Relaxed structures: I4/mmm MoSi2(001) on Fm-3m BaS(100)

2 cells of MoSi2(001) on 1 of BaS(100), with [1-10] along [011]; the film is strained by −0.1% and −0.1% in the plane and +0.3% along its normal. The learned potential PET-MAD placed the film on the substrate, for up to three pairs of terminations. DFT then relaxed up to 6 Å on each side of the interface, with the rest of the substrate held and the rest of the film rigid, and the same atoms of each slab alone.

The interface (6 Ba, 6 Mo, 6 S and 12 Si atoms), relaxed in r2SCAN+rVV10:
30
Lattice="4.517 0 0 0 4.517 0 0 0 43.2" pbc="T T F"
S 0.002 0.002 7.217
Ba 2.262 2.259 7.211
S 2.26 2.264 10.343
Ba 0.004 0.004 10.351
S 0 0 13.56
Ba 2.259 2.259 13.56
Ba 0 0 16.754
S 2.259 2.259 16.754
S 4.441 0.015 19.935
Ba 2.171 2.275 19.972
Ba 4.243 0.032 23.108
S 2.096 2.299 23.179
Si 3.017 2.301 25.641
Si 1.133 0.048 25.796
Mo 3.267 0.046 26.989
Mo 0.927 2.305 26.997
Si 3.183 2.304 28.249
Si 0.996 0.047 28.264
Si 3.248 0.047 29.571
Si 0.973 2.305 29.58
Mo 0.979 0.047 30.87
Mo 3.237 2.306 30.87
Si 3.237 0.047 32.142
Si 0.979 2.305 32.142
Si 0.98 0.046 33.446
Si 3.239 2.305 33.446
Mo 3.237 0.046 34.703
Mo 0.979 2.305 34.703
Si 0.981 0.045 35.946
Si 3.24 2.304 35.946

The strained slab of I4/mmm MoSi2(001) alone (6 Mo and 12 Si atoms), relaxed in r2SCAN+rVV10:
18
Lattice="4.517 0 0 0 4.517 0 0 0 24" pbc="T T F"
Si 0.465 0.117 6.921
Si 2.723 2.375 6.921
Mo 2.723 0.117 8.121
Mo 0.465 2.375 8.121
Si 0.465 0.117 9.404
Si 2.723 2.375 9.404
Si 2.724 0.116 10.704
Si 0.465 2.375 10.704
Mo 0.465 0.116 12.003
Mo 2.724 2.375 12.003
Si 2.724 0.116 13.275
Si 0.466 2.374 13.275
Si 0.467 0.115 14.58
Si 2.725 2.374 14.58
Mo 2.724 0.115 15.836
Mo 0.465 2.374 15.836
Si 0.468 0.114 17.079
Si 2.726 2.373 17.079
